Relaxed structures: Pm-3m LaPb3(100) on Fm-3m Cu(100)

1 cell of LaPb3(100) on 4 of Cu(100), with [001] along [011]; the film is strained by +2.6% and +2.6% in the plane and −3.2% along its normal. The learned potential PET-MAD placed the film on the substrate, for up to three pairs of terminations. DFT then relaxed up to 6 Å on each side of the interface, with the rest of the substrate held and the rest of the film rigid, and the same atoms of each slab alone.

The interface (28 Cu, 3 La and 9 Pb atoms), relaxed in r2SCAN+rVV10:
40
Lattice="5.0479 0 0 0 5.0479 0 0 0 38.4" pbc="T T F"
Cu 0 2.523 6.736
Cu 2.524 2.523 6.736
Cu 0 5.047 6.736
Cu 2.524 5.047 6.736
Cu 1.261 1.261 8.454
Cu 3.785 1.261 8.454
Cu 1.261 3.784 8.454
Cu 3.785 3.784 8.454
Cu 0.001 0.001 10.232
Cu 2.525 0.001 10.232
Cu 0.001 2.525 10.232
Cu 2.525 2.525 10.232
Cu 1.262 1.262 11.985
Cu 3.786 1.262 11.985
Cu 1.262 3.786 11.985
Cu 3.786 3.786 11.985
Cu 0.004 2.528 13.753
Cu 2.52 2.528 13.753
Cu 0.005 5.044 13.753
Cu 2.52 5.044 13.753
Cu 1.262 1.262 15.533
Cu 3.787 1.262 15.498
Cu 3.787 3.786 15.533
Cu 1.263 3.786 15.555
Cu 0 0.003 17.298
Cu 2.529 0.001 17.298
Cu 2.526 2.52 17.298
Cu 5.045 2.523 17.298
Pb 3.789 1.261 19.504
La 1.265 3.785 19.796
Pb 1.267 1.261 22.04
Pb 3.79 3.784 22.04
Pb 3.791 1.261 24.416
La 1.267 3.785 24.416
Pb 1.267 1.261 26.797
Pb 3.791 3.785 26.797
La 1.261 3.781 29.082
Pb 3.791 1.254 29.523
Pb 1.275 1.264 31.728
Pb 3.783 3.771 31.734

The strained slab of Pm-3m LaPb3(100) alone (3 La and 9 Pb atoms), relaxed in r2SCAN+rVV10:
12
Lattice="5.0479 0 0 0 5.0479 0 0 0 25.6" pbc="T T F"
Pb 3.793 1.261 6.698
La 1.269 3.784 6.984
Pb 1.273 1.26 9.145
Pb 3.795 3.784 9.144
Pb 3.796 1.26 11.529
La 1.272 3.784 11.529
Pb 1.272 1.26 13.91
Pb 3.796 3.784 13.91
La 1.266 3.78 16.194
Pb 3.796 1.254 16.636
Pb 1.28 1.264 18.84
Pb 3.788 3.77 18.847

The interface (28 Cu, 3 La and 9 Pb atoms), relaxed in r2SCAN+rVV10:
40
Lattice="5.0479 0 0 0 5.0479 0 0 0 38.4" pbc="T T F"
Cu 0 2.523 6.886
Cu 2.524 2.523 6.886
Cu 0 5.047 6.886
Cu 2.524 5.047 6.886
Cu 1.261 1.261 8.604
Cu 3.785 1.261 8.604
Cu 1.261 3.784 8.604
Cu 3.785 3.784 8.604
Cu 0.001 0.001 10.382
Cu 2.525 0.001 10.382
Cu 0.001 2.525 10.382
Cu 2.525 2.525 10.382
Cu 1.262 1.262 12.136
Cu 3.786 1.262 12.136
Cu 1.262 3.786 12.136
Cu 3.786 3.786 12.136
Cu 0 0 13.905
Cu 2.524 0 13.905
Cu 0 2.524 13.905
Cu 2.524 2.524 13.905
Cu 1.262 1.262 15.693
Cu 3.786 1.262 15.672
Cu 1.262 3.786 15.676
Cu 3.786 3.786 15.693
Cu 2.53 0.005 17.458
Cu 5.047 0.001 17.459
Cu 2.525 2.523 17.458
Cu 5.042 2.518 17.458
Pb 1.262 1.261 19.624
Pb 3.786 3.785 19.624
Pb 3.785 1.26 22.11
La 1.261 3.784 22.082
Pb 1.261 1.26 24.443
Pb 3.785 3.784 24.443
Pb 3.785 1.26 26.823
La 1.261 3.784 26.823
Pb 1.261 1.263 29.201
Pb 3.784 3.794 29.201
La 1.26 3.785 31.367
Pb 3.783 1.256 31.621

The strained slab of Pm-3m LaPb3(100) alone (3 La and 9 Pb atoms), relaxed in r2SCAN+rVV10:
12
Lattice="5.0479 0 0 0 5.0479 0 0 0 25.6" pbc="T T F"
Pb 1.272 1.26 6.836
Pb 3.777 3.776 6.834
Pb 3.785 1.257 9.093
La 1.257 3.783 9.405
Pb 1.26 1.259 11.677
Pb 3.784 3.783 11.677
Pb 3.784 1.259 14.058
La 1.26 3.783 14.058
Pb 1.26 1.261 16.435
Pb 3.784 3.792 16.436
La 1.259 3.784 18.602
Pb 3.783 1.255 18.856
